Relaxed structures: Fm-3m Al(111) on Fd-3m LaRh2(111)

4 cells of Al(111) on 1 of LaRh2(111), with [1-10] along [10-1]; the film is strained by −4.1% and −4.1% in the plane and +3.2% along its normal. The learned potential PET-MAD placed the film on the substrate, for up to three pairs of terminations. DFT then relaxed up to 6 Å on each side of the interface, with the rest of the substrate held and the rest of the film rigid, and the same atoms of each slab alone.

The strained slab of Fm-3m Al(111) alone (Al24), relaxed in r2SCAN+rVV10:
24
Lattice="5.3938 0 0 -2.6969 4.6712 0 0 0 25.6" pbc="T T F"
Al 1.343 0.802 6.784
Al 4.04 0.803 6.784
Al -0.005 3.138 6.784
Al 2.692 3.138 6.784
Al -0.019 0.033 9.211
Al 2.678 0.033 9.211
Al -1.368 2.368 9.211
Al 1.329 2.368 9.211
Al -0.01 1.584 11.62
Al 2.687 1.584 11.62
Al -1.358 3.92 11.62
Al 1.339 3.92 11.62
Al 1.339 0.806 13.991
Al 4.036 0.806 13.991
Al -0.01 3.141 13.991
Al 2.687 3.141 13.991
Al -0.009 0.022 16.358
Al 2.688 0.022 16.358
Al -1.357 2.357 16.358
Al 1.34 2.357 16.358
Al -0.008 1.583 18.725
Al 2.688 1.583 18.725
Al -1.357 3.918 18.725
Al 1.34 3.918 18.725

The interface (Al24La6Rh12), relaxed in r2SCAN+rVV10:
42
Lattice="5.3938 0 0 -2.6969 4.6712 0 0 0 40.32" pbc="T T F"
Rh 0.007 0.001 6.864
La 0 3.104 7.091
Rh 1.365 0.775 8.902
Rh 4.032 0.78 8.898
Rh 2.696 3.092 8.893
La -0.002 3.107 10.494
Rh 2.698 1.551 11.104
La 2.695 4.665 11.632
Rh 2.697 0 13.306
Rh -1.348 2.336 13.306
Rh 1.348 2.336 13.306
La -0.004 0.011 14.877
Rh 0.011 3.123 15.505
La 2.706 1.581 16.098
Rh -0.02 1.579 17.712
Rh -1.347 3.914 17.709
Rh 1.32 3.902 17.713
La 2.681 1.564 19.58
Al 0.009 3.144 19.637
Al 2.652 4.658 19.641
Al 0.114 1.642 21.834
Al -1.58 3.773 21.826
Al 3.243 0.372 23.117
Al 1.889 2.677 23.85
Al 0.507 0.34 24.138
Al -0.808 2.693 24.14
Al 1.862 1.126 26.401
Al 4.559 1.126 26.401
Al 0.513 3.462 26.401
Al 3.21 3.462 26.401
Al 0.513 1.905 28.772
Al 3.21 1.905 28.772
Al -0.835 4.24 28.772
Al 1.862 4.24 28.772
Al 0.519 0.346 31.139
Al 3.215 0.346 31.139
Al -0.83 2.681 31.139
Al 1.867 2.681 31.139
Al 1.864 1.127 33.506
Al 4.561 1.127 33.506
Al 0.515 3.462 33.506
Al 3.212 3.462 33.506
